Relaxed crystal structures

Pd9Hg2Pb (I4mm), relaxed in r2SCAN:
{"group": "I4mm", "cell": {"a": 4.059, "c": 23.826}, "sites": [["Pd", "2a", 0, 0, 0], ["Pd", "2a", 0, 0, 0.1666], ["Pd", "2a", 0, 0, 0.335], ["Pd", "4b", 0, 0.5, 0.0831], ["Pd", "4b", 0, 0.5, 0.2497], ["Pd", "4b", 0, 0.5, 0.4175], ["Hg", "2a", 0, 0, 0.5006], ["Hg", "2a", 0, 0, 0.6656], ["Pb", "2a", 0, 0, 0.8329]]}

Pd2HgPb (Fm-3m), relaxed in r2SCAN:
{"group": "Fm-3m", "cell": {"a": 6.701}, "sites": [["Pd", "8c", 0.25, 0.25, 0.25], ["Hg", "4a", 0, 0, 0], ["Pb", "4b", 0.5, 0.5, 0.5]]}

PdHgPb (F-43m), relaxed in r2SCAN:
{"group": "F-43m", "cell": {"a": 6.574}, "sites": [["Pd", "4c", 0.25, 0.25, 0.25], ["Hg", "4a", 0, 0, 0], ["Pb", "4b", 0.5, 0.5, 0.5]]}

PdHg2 (Fm-3m), relaxed in r2SCAN:
{"group": "Fm-3m", "cell": {"a": 6.43}, "sites": [["Pd", "4a", 0, 0, 0], ["Hg", "8c", 0.25, 0.25, 0.25]]}

Pd4HgPb7 (P-43m), relaxed in r2SCAN:
{"group": "P-43m", "cell": {"a": 6.705}, "sites": [["Hg", "1a", 0, 0, 0], ["Pb", "1b", 0.5, 0.5, 0.5], ["Pb", "3c", 0, 0.5, 0.5], ["Pb", "3d", 0.5, 0, 0], ["Pd", "4e", 0.2498, 0.2498, 0.2498]]}

PdPb2 (Fm-3m), relaxed in PBE:
{"group": "Fm-3m", "cell": {"a": 6.823}, "sites": [["Pd", "4a", 0, 0, 0], ["Pb", "8c", 0.25, 0.25, 0.25]]}
